Relaxed structures from a DFT study of interstitial Cr at the 30° Shockley partial in Si (Fd-3m)

They can include metastable forms and reference structures, such as a clean host or a free molecule. Learned potentials proposed many of the starting structures, and made any amorphous part.

The defect in the dipole's cell (CrSi576, charge +1, net moment 5 μB), relaxed in r2SCAN:
577
Lattice="20.5541 -18.8822 0.9265 19.5229 18.8822 -0.7957 0 0 15.3992" pbc="T T T"
Si 11.994 9.025 -0.318
Si 27.567 9.826 -0.265
Si 16.5 5.887 -0.151
Si 25.381 6.673 -0.174
Si 25.362 9.022 -0.184
Si 14.234 9.806 -0.203
Si 14.263 12.174 -0.183
Si 16.55 3.531 -0.084
Si 23.224 3.532 -0.07
Si 23.172 5.884 -0.124
Si 18.725 6.667 -0.123
Si 18.708 9.023 -0.138
Si 20.931 9.806 -0.134
Si 20.94 12.162 -0.106
Si 23.159 12.949 -0.132
Si 16.504 12.95 -0.117
Si 23.194 15.305 -0.066
Si 21.017 2.741 -0.045
Si 16.562 15.309 -0.044
Si 18.803 16.106 -0.018
Si 12.379 -0.411 0.141
Si 18.913 -0.398 0.083
Si 14.551 0.388 0.068
Si 21.118 0.387 0.064
Si 12.422 -2.778 0.266
Si 25.75 -2.748 0.261
Si 28.075 -6.672 0.403
Si 10.288 -6.034 0.435
Si 10.284 -3.726 0.436
Si 30.325 -5.898 0.501
Si 30.328 -3.518 0.478
Si 8.048 -6.725 0.555
Si 5.877 -2.774 0.671
Si 32.615 -2.737 0.815
Si 5.951 -0.393 0.849
Si 3.787 0.409 0.94
Si 39.553 -0.409 1.066
Si 37.364 0.4 1.115
Si 32.847 -0.367 1.246
Si 4.064 2.763 1.162
Si 6.332 3.528 1.243
Si 6.376 5.892 1.319
Si 33.119 3.616 1.427
Si 33.135 5.955 1.477
Si 8.625 6.644 1.519
Si 30.906 2.899 1.649
Si 28.7 6.721 1.609
Si 28.688 9.059 1.632
Si 10.876 9.829 1.581
Si 9.185 -0.625 1.717
Si 10.95 2.693 1.68
Si 13.136 5.878 1.681
Si 26.505 5.901 1.738
Si 15.359 9.028 1.736
Si 13.173 3.514 1.762
Si 26.543 3.548 1.79
Si 19.842 5.881 1.811
Si 15.367 6.666 1.759
Si 22.059 6.665 1.802
Si 22.038 9.017 1.788
Si 17.59 9.808 1.783
Si 24.253 9.8 1.751
Si 24.254 12.149 1.775
Si 17.609 12.167 1.811
Si 19.838 12.952 1.828
Si 24.475 0.395 1.946
Si 17.679 2.743 1.863
Si 24.346 2.748 1.854
Si 19.896 3.526 1.869
Si 19.888 15.309 1.9
Si 22.113 16.106 1.883
Si 15.596 -0.4 2.042
Si 22.27 -0.401 1.98
Si 28.78 -0.364 1.999
Si 11.246 0.367 2.037
Si 17.801 0.391 2.005
Si 17.966 -16.113 2.092
Si 20.192 -15.318 2.077
Si 20.24 -12.961 2.15
Si 20.176 -3.536 2.114
Si 15.725 -2.754 2.129
Si 22.393 -2.753 2.122
Si 15.825 -12.154 2.202
Si 22.47 -12.179 2.167
Si 15.822 -9.805 2.229
Si 22.486 -9.819 2.197
Si 18.039 -9.025 2.192
Si 24.719 -9.042 2.245
Si 18.015 -6.672 2.18
Si 24.706 -6.68 2.224
Si 13.571 -5.905 2.243
Si 20.233 -5.89 2.17
Si 13.527 -3.552 2.192
Si 26.893 -3.53 2.224
Si 11.388 -9.063 2.348
Si 26.939 -5.895 2.305
Si 9.169 -2.884 2.328
Si 29.122 -2.713 2.323
Si 30.881 0.651 2.284
Si 29.199 -9.856 2.404
Si 11.375 -6.725 2.371
Si 31.456 -6.671 2.474
Si 6.942 -5.956 2.5
Si 6.961 -3.618 2.546
Si 33.702 -5.906 2.656
Si 33.75 -3.539 2.745
Si 7.255 0.365 2.697
Si 36.016 -2.772 2.814
Si 2.717 -0.407 2.859
Si 0.526 0.399 2.91
Si 36.276 -0.415 3.024
Si 34.11 0.399 3.138
Si 7.477 2.705 3.151
Si 34.197 2.778 3.307
Si 32.029 6.721 3.423
Si 9.747 3.431 3.537
Si 29.791 3.726 3.547
Si 9.753 5.822 3.478
Si 29.789 6.034 3.546
Si 11.995 9.025 3.535
Si 11.988 6.644 3.579
Si 14.231 9.812 3.648
Si 27.582 9.812 3.585
Si 14.317 2.735 3.729
Si 27.649 2.788 3.72
Si 16.495 5.883 3.7
Si 23.182 5.884 3.724
Si 18.721 6.665 3.728
Si 25.392 6.676 3.672
Si 18.707 9.022 3.711
Si 25.368 9.026 3.665
Si 20.931 9.807 3.715
Si 14.255 12.183 3.672
Si 20.946 12.164 3.742
Si 16.497 12.954 3.738
Si 23.168 12.951 3.716
Si 21.025 2.742 3.803
Si 16.543 3.525 3.768
Si 23.232 3.53 3.778
Si 16.549 15.313 3.816
Si 23.215 15.308 3.779
Si 18.788 16.106 3.837
Si 18.955 -0.396 3.921
Si 25.509 -0.402 3.923
Si 14.439 0.386 3.95
Si 21.159 0.39 3.902
Si 27.67 0.425 3.894
Si 21.276 -16.115 3.994
Si 16.886 -15.312 4.041
Si 23.518 -15.322 4.021
Si 19.056 -2.75 4.029
Si 12.226 -0.429 4.047
Si 16.917 -12.955 4.109
Si 23.575 -12.963 4.095
Si 19.138 -12.172 4.084
Si 19.145 -9.815 4.114
Si 21.369 -9.034 4.118
Si 21.349 -6.678 4.104
Si 16.903 -5.891 4.106
Si 23.575 -5.9 4.134
Si 16.848 -3.539 4.053
Si 23.522 -3.544 4.069
Si 12.415 -2.775 4.123
Si 25.742 -2.748 4.114
Si 25.818 -12.19 4.161
Si 12.509 -9.83 4.244
Si 25.842 -9.822 4.184
Si 14.714 -9.027 4.164
Si 14.693 -6.678 4.156
Si 28.083 -9.045 4.301
Si 28.09 -6.665 4.255
Si 10.245 -5.914 4.293
Si 10.225 -3.553 4.3
Si 30.349 -3.46 4.303
Si 8.046 -6.724 4.407
Si 30.328 -5.848 4.353
Si 5.918 -2.792 4.513
Si 6.131 -0.431 4.636
Si 32.63 -2.738 4.662
Si 3.924 0.391 4.744
Si 30.931 0.605 4.746
Si 39.485 -0.407 4.95
Si 32.982 -0.41 5.029
Si 37.29 0.4 5.013
Si 4.083 2.755 5.001
Si 6.346 3.518 5.077
Si 6.385 5.886 5.16
Si 33.133 3.618 5.255
Si 33.14 5.956 5.324
Si 30.933 2.867 5.374
Si 8.631 6.643 5.364
Si 10.874 9.838 5.43
Si 10.922 2.679 5.545
Si 13.127 5.867 5.535
Si 28.696 6.726 5.509
Si 28.688 9.062 5.506
Si 13.158 3.499 5.617
Si 26.536 3.554 5.646
Si 26.498 5.906 5.597
Si 15.361 6.66 5.608
Si 22.061 6.664 5.648
Si 15.356 9.023 5.583
Si 22.038 9.016 5.636
Si 17.59 9.804 5.632
Si 24.252 9.798 5.6
Si 24.25 12.146 5.629
Si 28.986 -0.365 5.715
Si 17.684 2.744 5.71
Si 24.341 2.747 5.713
Si 19.899 3.527 5.716
Si 19.845 5.881 5.658
Si 17.612 12.163 5.657
Si 19.841 12.951 5.674
Si 19.895 15.309 5.742
Si 22.123 16.107 5.722
Si 15.632 -0.401 5.847
Si 17.828 0.392 5.826
Si 24.435 0.393 5.844
Si 20.183 -15.318 5.933
Si 22.241 -0.403 5.861
Si 17.954 -16.115 5.953
Si 20.235 -12.961 6.002
Si 15.827 -12.153 6.049
Si 22.465 -12.175 6.02
Si 22.486 -9.815 6.047
Si 18.039 -9.025 6.044
Si 18.013 -6.672 6.034
Si 20.23 -5.892 6.023
Si 13.534 -3.555 6.041
Si 20.174 -3.538 5.967
Si 15.731 -2.754 5.971
Si 22.389 -2.755 5.975
Si 11.089 0.348 5.988
Si 15.823 -9.804 6.079
Si 24.72 -9.036 6.096
Si 24.713 -6.673 6.073
Si 13.576 -5.907 6.085
Si 26.947 -5.884 6.149
Si 26.915 -3.517 6.07
Si 29.15 -2.698 6.145
Si 11.388 -9.065 6.174
Si 11.379 -6.729 6.172
Si 29.201 -9.856 6.252
Si 31.447 -6.661 6.319
Si 9.143 -2.874 6.306
Si 6.936 -5.959 6.354
Si 6.943 -3.622 6.425
Si 33.693 -5.902 6.518
Si 33.736 -3.535 6.604
Si 7.091 0.394 6.65
Si 35.997 -2.766 6.675
Si 2.774 -0.405 6.653
Si 0.58 0.399 6.716
Si 36.155 -0.402 6.928
Si 9.141 -0.621 6.961
Si 33.951 0.425 7.038
Si 7.448 2.723 7.021
Si 34.161 2.787 7.164
Si 9.746 5.828 7.331
Si 32.031 6.72 7.272
Si 9.732 3.44 7.393
Si 29.849 3.548 7.38
Si 29.832 5.91 7.387
Si 11.984 6.647 7.429
Si 11.994 9.027 7.381
Si 27.567 9.827 7.436
Si 16.5 5.887 7.548
Si 25.38 6.674 7.526
Si 25.362 9.023 7.516
Si 14.233 9.807 7.496
Si 14.261 12.174 7.516
Si 27.842 0.425 7.646
Si 14.331 2.735 7.575
Si 27.659 2.77 7.56
Si 16.55 3.531 7.615
Si 23.224 3.532 7.631
Si 23.172 5.884 7.576
Si 18.725 6.667 7.577
Si 18.708 9.023 7.561
Si 20.931 9.806 7.565
Si 20.94 12.162 7.593
Si 23.159 12.949 7.568
Si 16.503 12.951 7.582
Si 23.193 15.305 7.633
Si 25.633 -0.398 7.738
Si 21.017 2.74 7.655
Si 16.562 15.31 7.655
Si 18.804 16.106 7.681
Si 21.289 -16.116 7.837
Si 12.379 -0.411 7.84
Si 18.913 -0.399 7.784
Si 14.552 0.388 7.768
Si 21.117 0.387 7.766
Si 16.864 -15.315 7.897
Si 23.529 -15.324 7.86
Si 23.581 -12.965 7.938
Si 19.133 -12.173 7.936
Si 16.84 -3.537 7.905
Si 23.53 -3.538 7.916
Si 19.048 -2.751 7.881
Si 16.91 -12.957 7.962
Si 25.823 -12.195 8.005
Si 19.145 -9.816 7.964
Si 25.844 -9.826 8.03
Si 14.708 -9.031 8.015
Si 21.37 -9.033 7.969
Si 14.682 -6.682 8.008
Si 21.354 -6.676 7.953
Si 16.893 -5.891 7.957
Si 23.58 -5.895 7.981
Si 12.422 -2.778 7.966
Si 25.755 -2.748 7.957
Si 12.494 -9.816 8.094
Si 28.083 -9.044 8.149
Si 28.088 -6.664 8.103
Si 10.288 -6.034 8.135
Si 10.284 -3.726 8.136
Si 30.332 -3.449 8.149
Si 30.323 -5.84 8.204
Si 8.048 -6.724 8.255
Si 5.877 -2.773 8.37
Si 32.602 -2.718 8.525
Si 5.95 -0.392 8.546
Si 3.786 0.409 8.637
Si 39.552 -0.409 8.763
Si 37.363 0.399 8.813
Si 4.064 2.763 8.861
Si 6.332 3.529 8.942
Si 32.824 -0.378 8.972
Si 6.376 5.893 9.018
Si 33.118 3.613 9.13
Si 33.135 5.952 9.178
Si 8.626 6.645 9.218
Si 30.91 2.879 9.349
Si 28.701 6.72 9.308
Si 28.689 9.058 9.331
Si 10.876 9.837 9.278
Si 9.185 -0.624 9.416
Si 10.95 2.693 9.38
Si 13.137 5.877 9.379
Si 26.505 5.901 9.439
Si 15.359 9.027 9.434
Si 13.173 3.514 9.461
Si 26.545 3.548 9.488
Si 19.842 5.881 9.511
Si 15.368 6.665 9.457
Si 22.059 6.665 9.502
Si 22.038 9.017 9.487
Si 17.591 9.807 9.482
Si 24.253 9.801 9.451
Si 24.254 12.149 9.475
Si 17.609 12.167 9.51
Si 19.838 12.952 9.527
Si 28.838 -0.381 9.646
Si 24.479 0.393 9.644
Si 17.679 2.743 9.563
Si 24.349 2.746 9.555
Si 19.896 3.526 9.569
Si 19.889 15.309 9.598
Si 22.114 16.106 9.582
Si 15.596 -0.4 9.742
Si 22.273 -0.401 9.681
Si 11.245 0.367 9.737
Si 17.801 0.391 9.705
Si 17.966 -16.115 9.792
Si 20.191 -15.319 9.776
Si 20.24 -12.962 9.849
Si 20.177 -3.536 9.814
Si 15.725 -2.754 9.828
Si 22.395 -2.753 9.82
Si 15.824 -12.154 9.903
Si 22.47 -12.179 9.866
Si 15.823 -9.806 9.929
Si 22.486 -9.82 9.896
Si 18.039 -9.025 9.892
Si 24.719 -9.042 9.944
Si 18.015 -6.672 9.879
Si 24.707 -6.68 9.922
Si 13.571 -5.904 9.942
Si 20.233 -5.89 9.87
Si 13.527 -3.552 9.892
Si 26.902 -3.53 9.921
Si 30.898 0.616 9.946
Si 11.388 -9.062 10.048
Si 26.939 -5.893 10
Si 9.169 -2.884 10.027
Si 29.125 -2.708 10.002
Si 29.201 -9.854 10.102
Si 11.375 -6.725 10.071
Si 31.453 -6.662 10.16
Si 6.942 -5.956 10.2
Si 6.961 -3.617 10.245
Si 33.702 -5.908 10.358
Si 33.751 -3.544 10.429
Si 7.254 0.365 10.396
Si 36.017 -2.774 10.513
Si 2.719 -0.407 10.556
Si 0.529 0.399 10.607
Si 36.294 -0.419 10.73
Si 34.131 0.387 10.817
Si 7.477 2.705 10.85
Si 34.203 2.767 11.003
Si 32.03 6.721 11.122
Si 9.747 3.431 11.236
Si 29.796 3.723 11.241
Si 9.752 5.822 11.176
Si 29.79 6.031 11.244
Si 11.995 9.024 11.229
Si 11.988 6.644 11.277
Si 14.233 9.809 11.347
Si 27.582 9.812 11.284
Si 14.317 2.735 11.428
Si 27.656 2.785 11.417
Si 16.495 5.883 11.4
Si 23.182 5.884 11.424
Si 18.72 6.665 11.428
Si 25.392 6.676 11.372
Si 18.707 9.022 11.41
Si 25.368 9.026 11.365
Si 20.93 9.807 11.415
Si 14.258 12.177 11.368
Si 20.946 12.164 11.441
Si 16.498 12.951 11.437
Si 23.168 12.951 11.416
Si 27.687 0.419 11.522
Si 21.025 2.742 11.502
Si 16.543 3.525 11.467
Si 23.233 3.53 11.477
Si 16.551 15.31 11.512
Si 23.215 15.308 11.479
Si 18.79 16.105 11.537
Si 18.956 -0.396 11.621
Si 25.523 -0.4 11.621
Si 14.438 0.385 11.649
Si 21.16 0.39 11.602
Si 21.277 -16.115 11.693
Si 16.887 -15.311 11.741
Si 23.519 -15.322 11.72
Si 19.056 -2.749 11.728
Si 12.225 -0.429 11.747
Si 16.919 -12.955 11.809
Si 23.576 -12.963 11.794
Si 19.139 -12.171 11.783
Si 19.145 -9.814 11.813
Si 21.37 -9.033 11.818
Si 21.349 -6.677 11.804
Si 16.903 -5.891 11.805
Si 23.575 -5.899 11.831
Si 16.848 -3.539 11.753
Si 23.523 -3.543 11.768
Si 12.415 -2.774 11.823
Si 25.744 -2.747 11.806
Si 25.818 -12.189 11.86
Si 12.51 -9.83 11.944
Si 25.843 -9.821 11.882
Si 14.714 -9.026 11.863
Si 14.693 -6.678 11.855
Si 28.092 -6.663 11.95
Si 28.083 -9.043 11.999
Si 10.245 -5.913 11.992
Si 30.33 -5.845 12.046
Si 10.225 -3.553 11.999
Si 30.356 -3.455 11.982
Si 8.046 -6.724 12.107
Si 5.918 -2.792 12.213
Si 6.131 -0.43 12.335
Si 32.636 -2.736 12.351
Si 3.924 0.391 12.443
Si 30.95 0.622 12.41
Si 32.995 -0.406 12.717
Si 39.499 -0.409 12.651
Si 37.309 0.399 12.71
Si 4.083 2.755 12.701
Si 6.346 3.518 12.776
Si 33.138 3.618 12.949
Si 6.385 5.886 12.859
Si 33.142 5.955 13.022
Si 30.937 2.872 13.072
Si 8.631 6.642 13.063
Si 10.876 9.831 13.127
Si 10.922 2.679 13.245
Si 13.127 5.867 13.233
Si 28.696 6.726 13.206
Si 28.688 9.062 13.205
Si 13.158 3.499 13.316
Si 26.537 3.552 13.34
Si 26.499 5.904 13.296
Si 15.361 6.659 13.308
Si 22.061 6.664 13.347
Si 15.357 9.022 13.283
Si 22.037 9.016 13.335
Si 17.59 9.803 13.332
Si 24.252 9.798 13.3
Si 24.25 12.146 13.329
Si 28.982 -0.351 13.376
Si 17.684 2.745 13.409
Si 24.342 2.748 13.413
Si 19.899 3.528 13.416
Si 19.845 5.882 13.358
Si 17.613 12.162 13.357
Si 19.842 12.951 13.374
Si 19.896 15.308 13.442
Si 22.123 16.107 13.423
Si 15.632 -0.401 13.547
Si 17.828 0.393 13.525
Si 24.44 0.395 13.538
Si 20.186 -15.317 13.633
Si 22.245 -0.403 13.559
Si 17.958 -16.114 13.65
Si 20.237 -12.959 13.702
Si 15.829 -12.152 13.747
Si 22.467 -12.173 13.719
Si 22.487 -9.814 13.747
Si 18.04 -9.024 13.743
Si 18.013 -6.672 13.733
Si 20.231 -5.891 13.722
Si 13.533 -3.555 13.741
Si 20.173 -3.537 13.666
Si 15.731 -2.754 13.67
Si 22.389 -2.755 13.673
Si 11.089 0.348 13.687
Si 15.824 -9.803 13.779
Si 24.721 -9.035 13.795
Si 24.713 -6.671 13.771
Si 13.576 -5.907 13.785
Si 26.95 -5.882 13.845
Si 26.904 -3.512 13.773
Si 29.15 -2.711 13.827
Si 29.201 -9.857 13.95
Si 11.388 -9.065 13.873
Si 11.379 -6.729 13.871
Si 31.455 -6.669 14.002
Si 9.143 -2.874 14.005
Si 6.936 -5.959 14.054
Si 6.943 -3.622 14.124
Si 33.698 -5.909 14.214
Si 33.74 -3.542 14.286
Si 36.001 -2.768 14.373
Si 2.778 -0.406 14.355
Si 0.585 0.398 14.419
Si 7.09 0.393 14.35
Si 36.176 -0.405 14.622
Si 9.141 -0.621 14.661
Si 33.977 0.429 14.712
Si 7.448 2.723 14.721
Si 34.165 2.791 14.859
Si 9.745 5.828 15.031
Si 32.032 6.721 14.969
Si 9.732 3.44 15.092
Si 29.85 3.554 15.074
Si 29.832 5.914 15.086
Si 11.984 6.646 15.128
Si 27.834 0.431 15.342
Si 14.331 2.735 15.274
Si 27.661 2.777 15.258
Si 25.625 -0.402 15.438
Si 21.29 -16.116 15.537
Cr 30.483 -0.941 15.513
Si 16.868 -15.313 15.595
Si 23.53 -15.325 15.56
Si 23.58 -12.966 15.638
Si 19.134 -12.172 15.635
Si 16.84 -3.537 15.605
Si 23.524 -3.538 15.616
Si 19.048 -2.751 15.58
Si 16.911 -12.956 15.66
Si 25.823 -12.197 15.705
Si 19.146 -9.815 15.663
Si 25.842 -9.829 15.73
Si 14.708 -9.031 15.714
Si 21.37 -9.032 15.669
Si 14.682 -6.681 15.708
Si 21.353 -6.675 15.653
Si 16.893 -5.891 15.657
Si 23.581 -5.896 15.681
Si 12.494 -9.815 15.793
Si 28.081 -9.052 15.848
